Relaxed structures from a DFT study of Ag on Ti's site in TiN (Fm-3m)

They can include metastable forms and reference structures, such as a clean host or a free molecule. Learned potentials proposed many of the starting structures, and made any amorphous part.

A periodic cell (AgN64Ti63), relaxed in PBEsol:
128
Lattice="0 8.4076 8.4076 8.4076 0 8.4076 8.4076 8.4076 0" pbc="T T T"
N 2.098 2.101 2.099
N 4.202 4.205 2.1
N 6.306 6.309 2.099
Ti 8.405 6.307 2.099
Ti 6.306 8.409 2.104
Ti 10.505 8.409 2.104
N 8.406 8.409 2.259
Ti 2.097 2.1 4.199
N 4.202 2.102 4.203
Ti 6.306 2.099 4.206
Ti -0.001 4.205 4.205
N 2.098 4.205 4.203
Ti 4.2 4.205 4.204
N 6.305 4.205 4.203
Ti 8.407 4.206 4.204
N 4.202 6.309 4.203
Ti 6.306 6.311 4.199
N 8.405 6.308 4.205
Ti 10.505 6.311 4.198
N 6.304 8.409 4.205
N 10.507 8.409 4.204
Ti 12.608 8.409 4.205
N 8.405 10.51 4.205
Ti 8.407 8.409 4.274
N 6.306 2.101 6.307
Ti 8.404 2.104 6.307
N 4.202 4.205 6.307
Ti 6.309 4.201 6.308
N 8.405 4.207 6.305
Ti 10.502 4.202 6.308
N 2.097 6.309 6.308
Ti 4.2 6.312 6.311
N 6.302 6.305 6.303
Ti 8.404 6.303 6.302
N 10.509 6.305 6.303
Ti 12.615 6.313 6.311
N 4.204 8.409 6.306
Ti 6.302 8.409 6.298
N 8.406 8.409 6.335
Ti 10.51 8.409 6.297
N 12.607 8.409 6.306
Ti 4.2 10.506 6.311
N 6.301 10.513 6.303
Ti 8.404 10.516 6.303
N 10.509 10.513 6.303
Ti 12.614 10.506 6.311
Ti 6.309 12.616 6.308
N 8.405 12.611 6.306
Ti 10.502 12.616 6.308
Ag 8.406 0.006 8.406
Ti 10.509 2.105 8.408
N 8.405 2.261 8.407
Ti 4.2 4.205 8.406
N 6.304 4.207 8.407
N 10.507 4.207 8.407
Ti 12.608 4.206 8.407
Ti 8.407 4.275 8.405
Ti 2.101 6.306 8.409
N 4.204 6.308 8.407
Ti 6.298 6.302 8.408
N 8.406 6.336 8.407
Ti 10.513 6.301 8.408
N 12.607 6.308 8.407
Ti 14.71 6.308 8.409
N 2.258 8.409 8.407
Ti 4.27 8.409 8.405
N 6.332 8.409 8.408
Ti 8.406 8.409 8.406
N 10.479 8.409 8.407
Ti 12.54 8.409 8.406
N 14.554 8.409 8.408
N 4.203 10.511 8.407
Ti 6.298 10.517 8.408
N 8.406 10.482 8.408
Ti 10.513 10.517 8.408
N 12.607 10.51 8.407
Ti 14.709 10.511 8.409
Ti 8.407 12.544 8.405
N 6.304 12.611 8.407
N 10.507 12.611 8.407
N 8.405 14.559 8.407
Ti 8.404 2.103 10.506
Ti 6.309 4.201 10.506
N 8.405 4.207 10.509
Ti 10.502 4.202 10.506
Ti 4.2 6.312 10.503
N 6.302 6.305 10.511
Ti 8.404 6.303 10.512
N 10.509 6.305 10.511
Ti 12.614 6.312 10.503
N 4.204 8.409 10.509
Ti 6.302 8.409 10.516
N 8.405 8.409 10.48
Ti 10.509 8.409 10.517
N 12.607 8.409 10.508
Ti 4.2 10.506 10.503
N 6.301 10.513 10.511
Ti 8.404 10.515 10.512
N 10.509 10.513 10.511
Ti 12.614 10.506 10.503
N 14.714 10.508 10.507
Ti 6.309 12.617 10.506
N 8.405 12.611 10.508
Ti 10.502 12.617 10.506
N 12.609 12.613 10.507
N 10.505 14.717 10.507
Ti 8.407 8.409 12.542
Ti 6.306 6.311 12.614
N 8.405 6.307 12.609
Ti 10.505 6.311 12.613
N 6.304 8.409 12.609
N 10.507 8.409 12.61
Ti 12.607 8.409 12.612
N 8.405 10.511 12.609
Ti 10.505 10.507 12.614
N 12.609 10.51 12.611
Ti 14.713 10.507 12.606
N 10.506 12.613 12.611
Ti 12.608 12.613 12.612
N 14.713 12.613 12.611
N 12.609 14.716 12.611
N 8.405 8.409 14.557
Ti 6.306 8.409 14.71
Ti 10.505 8.409 14.709
N 10.505 10.509 14.715
N 12.609 12.613 14.714
N 14.714 14.717 14.715
Ti 16.812 14.715 14.714
